Relaxed structures from a DFT study of an O vacancy near the interface of amorphous SiO2 on amorphous InGaZnO4

They can include metastable forms and reference structures, such as a clean host or a free molecule. Learned potentials proposed many of the starting structures, and made any amorphous part.

A reaction's end (Ga20H2In20O149Si35Zn20), relaxed in HSE06:
246
Lattice="11 0 0 0 11 0 0 0 26.3236" pbc="T T T"
Si 9.348 10.122 0.106
O 7.664 9.981 0.195
O 6.855 1.958 0.431
O 9.775 0.585 0.486
O 1.558 7.516 0.51
O 4.776 3.727 0.573
Zn 0.42 5.815 0.607
Ga 6.352 0.219 0.714
O 2.246 2.561 0.748
Zn 9.038 2.263 0.819
In 5.394 5.766 0.831
O 2.273 10.539 0.827
O 9.496 6.038 0.969
O 6.641 7.433 1.078
O 10.02 9.046 1.148
H 7.472 4.632 1.695
In 8.604 7.636 1.821
Ga 0.93 8.682 1.952
Zn 2.917 3.929 2.058
In 1.951 1.038 2.211
O 0.935 4.678 2.19
H 7.418 5.028 2.332
O 6.057 10.804 2.462
O 4.313 5.387 2.642
Zn 4.621 9.408 2.749
Ga 10.502 3.51 2.785
O 2.725 8.469 2.841
O 10.963 7.446 3.079
O 0.766 10.248 3.095
Zn 8 2.458 3.204
O 6.111 2.832 3.228
O 0.441 2.005 3.3
O 3.536 10.95 3.401
O 3.156 2.546 3.463
O 8.151 8.531 3.633
Zn 3.653 6.984 3.747
Ga 5.508 4.476 3.807
Zn 7.431 10.298 3.828
Zn 0.734 5.817 3.899
In 5.083 1.217 4.035
O 6.917 5.623 4.071
O 8.559 0.867 4.162
Ga 2.241 9.857 4.162
O 5.119 8.229 4.282
O 10.227 4.456 4.44
In 10.631 0.603 4.634
In 9.932 8.125 4.76
O 2.384 6.096 4.894
Zn 6.816 7.417 4.913
Ga 2.554 2.178 5.183
O 6.21 10.887 5.268
O 1.711 0.543 5.394
In 8.335 4.911 5.445
O 4.694 4.505 5.455
O 7.229 3.157 5.7
O 2.596 8.999 5.71
O 10.507 9.818 5.681
O 8.588 6.939 5.847
O 4.236 1.826 5.915
Zn 5.056 9.33 5.987
O 0.172 6.974 6.085
O 1.819 3.535 6.237
In 7.887 1.246 6.335
O 10.066 1.827 6.294
Zn 10.823 3.619 6.294
Ga 3.095 4.954 6.269
Ga 1.861 7.513 6.511
Ga 5.61 3.511 6.774
O 6.227 7.957 6.969
O 9.439 4.766 7.295
In 1.98 10.467 7.256
O 2.961 6.358 7.428
O 8.163 10.517 7.446
Ga 9.991 6.616 7.498
O 6.087 1.811 7.644
Zn 10.023 9.819 7.566
O 4.226 10.134 7.572
Ga 4.469 0.955 7.674
O 6.552 4.916 7.708
O 3.951 3.868 7.906
Ga 7.523 8.857 7.902
O 2.708 1.243 8.184
O 1.559 8.601 8.174
Zn 10.324 1.638 8.335
O 9.211 8.123 8.257
Zn 5.692 6.626 8.406
O 0.288 10.964 8.439
O 8.456 2.219 8.46
Ga 2.358 3 8.475
Ga 7.93 4.012 8.617
O 0.53 3.233 8.75
O 0.343 6.148 8.777
Ga 6.775 1.474 9.413
In 2.27 6.952 9.392
O 4.332 7.624 9.494
O 6.833 9.121 9.604
O 4.989 0.691 9.71
Ga 10.755 4.668 9.652
In 4.73 9.601 9.734
Zn 4.793 4.07 9.827
O 6.589 3.296 9.942
O 8.924 4.878 9.93
Zn 0.889 9.627 9.986
O 3.089 3 10.262
O 6.288 6.143 10.448
O 3.477 5.546 10.567
O 7.636 0.715 10.842
O 2.824 10.104 10.751
In 8.325 9.695 10.908
O 10.284 10.341 10.864
In 3.136 1.101 11.015
O 1.367 7.975 11.088
Ga 7.922 5.825 11.226
O 0.507 4.958 11.32
Ga 4.764 6.717 11.322
O 9.755 2.487 11.457
Zn 2.341 4.274 11.522
O 8.978 7.249 11.687
In 7.73 2.64 11.819
Ga 10.575 0.88 11.871
O 1.273 1.567 12.004
O 4.734 8.478 12.053
O 5.716 2.491 12.366
In 0.116 6.893 12.352
Zn 10.551 3.828 12.625
O 7.601 4.615 12.581
In 2.679 8.9 12.723
O 7.563 9.474 12.82
O 3.606 1.123 13.077
O 4.561 5.697 13.073
O 9.924 0.023 13.438
O 2.188 6.847 13.383
O 2.45 4.16 13.453
Zn 8.502 7.889 13.535
Ga 5.744 9.184 13.522
Si 5.116 1.528 13.552
O 5.926 0.121 13.671
O 10.259 5.483 13.676
O 10.395 8.367 13.715
Zn 7.904 0.184 13.785
O 1.364 10.107 13.764
In 5.957 4.21 13.89
Si 3.112 5.609 13.893
In 1.908 2.058 14
O 8.228 2.083 14.021
O 10.859 2.676 14.154
Si 10.834 9.855 14.165
O 6.648 7.751 14.395
O 4.079 9.213 14.511
O 5.119 2.53 14.789
Si 9.469 2.537 14.982
Si 9.756 5.442 15.209
O 8.646 6.629 15.409
O 9.091 4.013 15.546
O 6.348 5.295 15.516
O 3.407 5.621 15.482
Si 7 6.719 15.611
O 10.375 10.013 15.73
O 2.126 2.007 15.967
Si 4.058 9.685 16.074
O 9.734 1.541 16.222
O 0.007 5.687 16.181
O 5.385 10.583 16.283
O 2.753 10.513 16.509
O 7.903 10.776 16.453
Si 9.51 0.006 16.66
Si 3.581 5.103 17.01
O 6.647 7.389 17.032
Si 2.476 0.997 17.137
O 4.387 3.73 17.076
O 4.219 8.447 17.082
Si 6.518 0.18 17.238
O 6.308 1.774 17.408
O 2.085 4.943 17.631
Si 0.577 5.517 17.666
Si 4.958 2.518 17.945
Si 5.256 7.486 17.854
O 3.785 1.41 18.017
O 4.444 6.104 17.952
O 1.263 0.931 18.201
O 9.914 10.78 18.198
O 0.59 7.006 18.307
O 10.601 4.569 18.553
O 6.499 10.513 18.71
Si 10.929 0.719 19.05
O 10.105 2.085 19.317
O 5.737 8.059 19.298
O 5.353 3.087 19.418
O 2.633 8.117 19.615
Si 1.19 7.393 19.739
Si 10.352 3.588 19.811
Si 5.905 9.577 19.872
O 4.395 9.966 20.327
O 3.119 3.991 20.436
O 0.308 0.04 20.455
O 0.209 8.41 20.521
O 1.383 6.041 20.589
Si 4.701 3.847 20.665
O 0.65 3.543 20.758
O 9.117 4.102 20.752
O 5.253 5.36 20.863
Si 3.374 8.842 20.864
Si 1.798 4.587 21.117
O 6.796 9.701 21.202
Si 0.657 9.745 21.333
O 4.097 7.681 21.748
O 2.23 9.612 21.703
O 4.964 3.016 22.024
Si 5.053 6.419 22.063
Si 8.824 3.974 22.335
O 6.537 6.947 22.378
O 7.522 3.077 22.605
O 6.114 0.802 22.691
O 1.978 4.736 22.706
O 10.888 9.847 22.727
Si 6.808 10.344 22.703
O 8.962 8.071 22.823
Si 6.103 2.378 22.962
O 8.379 10.626 23.03
O 10.123 3.404 23.098
O 8.581 5.44 23.064
Si 7.895 6.935 23.204
O 4.422 5.609 23.343
Si 9.481 9.514 23.393
O 6.161 9.373 23.794
Si 2.962 5.132 23.904
O 5.731 2.65 24.515
Si 10.622 3.481 24.642
O 2.386 6.439 24.681
O 3.026 3.803 24.841
O 7.63 7.027 24.804
O 0.821 2.431 24.854
O 9.724 9.51 24.98
O 3.058 1.006 25.104
O 10.929 5.01 25.14
O 2.868 9.156 25.091
Si 2.332 2.446 25.455
O 9.259 3.211 25.508
In 8.732 5.334 25.543
In 6.191 8.502 25.617
Si 2.762 7.641 25.703
Si 3.245 10.56 25.871
Si 6.017 3.188 26.008
O 6.844 4.599 25.953
O 4.307 7.316 26.185
O 4.864 10.375 26.267

A reaction's end (Ga20H2In20O149Si35Zn20), relaxed in HSE06:
246
Lattice="11 0 0 0 11 0 0 0 26.3236" pbc="T T T"
O 6.952 4.558 0.043
Si 9.318 10.049 0.106
O 7.634 9.973 0.179
O 6.847 1.914 0.439
Zn 8.963 2.134 0.384
O 9.788 0.508 0.465
O 1.55 7.522 0.505
O 4.718 3.739 0.553
Zn 0.447 5.811 0.604
Ga 6.31 0.18 0.744
O 2.189 2.529 0.712
O 2.208 10.507 0.809
In 5.401 5.792 0.92
O 9.521 6.003 1.021
O 6.655 7.449 1.092
O 9.984 8.998 1.161
H 9.918 3.324 1.319
In 8.605 7.569 1.889
Ga 0.916 8.681 1.942
Zn 2.974 3.888 1.998
In 1.869 1.021 2.191
O 1.11 4.772 2.18
O 6.021 10.755 2.482
Ga 10.678 3.606 2.737
O 4.298 5.389 2.662
Zn 4.582 9.375 2.752
O 2.701 8.447 2.856
H 8.659 3.664 3.147
O 10.962 7.457 3.089
O 0.731 10.235 3.097
O 0.298 1.959 3.216
O 5.914 2.784 3.219
O 3.021 2.519 3.45
O 3.478 10.923 3.365
Zn 7.768 2.471 3.639
O 8.142 8.518 3.66
Ga 5.502 4.474 3.805
Zn 3.662 6.977 3.764
O 6.939 5.604 3.921
Zn 0.836 5.886 3.895
Zn 7.364 10.251 3.875
In 4.991 1.153 4.056
O 8.493 0.798 4.246
Ga 2.201 9.847 4.167
O 5.125 8.202 4.284
O 10.452 4.509 4.428
In 10.585 0.607 4.635
In 9.934 8.132 4.772
Zn 6.815 7.352 4.9
O 2.425 6.136 4.963
Ga 2.521 2.187 5.197
In 8.455 4.859 5.21
O 6.133 10.854 5.294
O 1.676 0.552 5.389
O 4.718 4.531 5.468
O 7.246 3.151 5.661
O 2.598 9.013 5.72
O 10.509 9.823 5.694
O 8.596 6.859 5.774
O 4.202 1.831 5.92
Zn 5.026 9.287 6.003
O 0.178 7.004 6.098
O 10.067 1.847 6.29
O 1.837 3.546 6.279
Zn 10.852 3.631 6.303
Ga 3.125 4.96 6.316
In 7.895 1.228 6.401
Ga 1.876 7.514 6.529
Ga 5.623 3.522 6.771
O 6.223 7.927 6.966
O 9.409 4.736 7.223
In 1.965 10.473 7.255
O 2.988 6.375 7.465
Ga 9.972 6.567 7.461
O 8.163 10.487 7.466
O 6.082 1.818 7.631
Zn 10.026 9.779 7.579
O 4.219 10.128 7.59
Ga 4.463 0.949 7.668
O 6.525 4.9 7.734
O 3.953 3.87 7.91
Ga 7.507 8.831 7.909
O 2.703 1.238 8.19
O 9.19 8.077 8.213
O 1.562 8.608 8.189
Zn 10.331 1.638 8.331
O 8.451 2.209 8.444
Zn 5.669 6.615 8.408
O 0.274 10.957 8.437
Ga 2.359 2.999 8.477
Ga 7.95 4.019 8.57
O 0.341 6.126 8.749
O 0.528 3.222 8.761
Ga 6.763 1.486 9.421
In 2.263 6.951 9.406
O 4.33 7.631 9.514
O 6.831 9.115 9.612
O 4.991 0.699 9.706
Ga 10.765 4.664 9.658
In 4.727 9.607 9.739
Zn 4.81 4.082 9.825
O 6.605 3.299 9.941
O 8.929 4.882 9.9
Zn 0.898 9.633 9.991
O 3.099 3.004 10.262
O 6.285 6.139 10.444
O 3.481 5.548 10.574
O 7.638 0.724 10.841
O 2.828 10.113 10.766
In 8.325 9.708 10.906
O 10.289 10.346 10.864
In 3.141 1.11 11.025
O 1.369 7.978 11.091
Ga 7.927 5.826 11.205
O 0.52 4.962 11.32
Ga 4.769 6.726 11.323
O 9.763 2.493 11.45
Zn 2.355 4.275 11.53
O 8.979 7.252 11.673
In 7.737 2.653 11.812
Ga 10.584 0.887 11.869
O 1.28 1.577 12.012
O 4.742 8.484 12.066
In 0.118 6.896 12.349
O 5.726 2.5 12.37
Zn 10.561 3.828 12.622
O 7.609 4.626 12.572
In 2.689 8.903 12.733
O 7.566 9.484 12.818
O 3.614 1.137 13.088
O 4.572 5.705 13.075
O 9.929 0.032 13.434
O 2.197 6.853 13.389
O 2.462 4.169 13.463
Zn 8.503 7.892 13.521
Ga 5.754 9.194 13.531
Si 5.125 1.542 13.559
O 5.934 0.133 13.678
O 10.248 5.486 13.657
O 10.395 8.372 13.703
Zn 7.912 0.199 13.777
O 1.367 10.108 13.766
In 5.973 4.225 13.893
Si 3.127 5.619 13.898
In 1.918 2.068 14.014
O 8.24 2.097 14.022
O 10.871 2.683 14.155
Si 10.835 9.858 14.158
O 6.669 7.769 14.412
O 4.092 9.219 14.523
O 5.129 2.549 14.792
Si 9.482 2.544 14.986
Si 9.774 5.45 15.199
O 8.669 6.636 15.419
O 6.368 5.311 15.521
O 3.436 5.636 15.485
O 9.116 4.021 15.555
Si 7.024 6.732 15.625
O 10.369 10.008 15.72
O 2.117 2.006 15.985
O 0.057 5.705 16.13
Si 4.075 9.696 16.085
O 9.745 1.539 16.219
O 5.393 10.606 16.289
O 2.764 10.516 16.517
O 7.907 10.782 16.468
Si 9.515 0.003 16.657
Si 3.612 5.127 17.015
O 4.406 3.747 17.09
O 6.679 7.399 17.051
O 4.251 8.464 17.097
Si 6.524 0.198 17.249
Si 2.485 0.997 17.151
O 6.322 1.792 17.413
O 2.113 4.976 17.631
Si 0.598 5.53 17.625
Si 5.288 7.506 17.873
O 3.798 1.421 18.019
Si 4.971 2.529 17.955
O 4.475 6.123 17.962
O 1.288 0.908 18.231
O 9.932 10.762 18.188
O 0.57 7.01 18.288
O 10.612 4.553 18.463
O 6.493 10.541 18.727
Si 10.933 0.706 19.049
O 10.107 2.077 19.275
O 5.758 8.088 19.319
O 5.363 3.081 19.435
O 2.605 8.145 19.584
Si 10.364 3.591 19.731
Si 1.175 7.396 19.718
Si 5.889 9.613 19.892
O 4.365 9.979 20.317
O 0.267 0.033 20.47
O 3.142 3.979 20.486
O 0.187 8.396 20.514
O 9.123 4.13 20.645
O 1.405 6.045 20.557
O 0.671 3.548 20.665
Si 4.728 3.845 20.687
Si 3.344 8.852 20.844
O 5.265 5.367 20.854
Si 1.796 4.588 21.098
O 6.747 9.787 21.24
Si 0.626 9.731 21.333
O 4.056 7.678 21.719
O 2.201 9.611 21.695
Si 5.019 6.426 22.047
O 5.026 3.032 22.05
Si 8.851 3.992 22.23
O 6.482 6.981 22.392
O 7.606 3.016 22.508
O 1.922 4.749 22.697
O 10.86 9.809 22.732
O 8.913 8.049 22.827
Si 6.788 10.37 22.765
O 6.114 0.836 22.874
O 10.221 3.504 22.935
Si 6.178 2.432 22.999
O 8.535 5.429 22.959
O 8.369 10.615 23.073
Si 7.857 6.896 23.186
O 4.378 5.6 23.313
Si 9.454 9.476 23.401
O 6.144 9.359 23.82
Si 2.933 5.106 23.89
O 5.89 2.881 24.535
Si 10.597 3.519 24.509
O 2.379 6.396 24.713
O 0.752 2.435 24.812
O 2.993 3.752 24.793
O 7.584 6.922 24.794
O 9.694 9.421 24.987
O 2.993 0.973 25.076
O 2.864 9.128 25.08
O 9.124 3.222 25.178
O 10.881 4.996 25.152
Si 2.268 2.417 25.42
In 8.722 5.317 25.605
In 6.183 8.472 25.624
Si 2.761 7.62 25.709
Si 3.2 10.539 25.866
Si 6.039 3.219 26.108
O 4.308 7.301 26.2
O 4.816 10.379 26.28
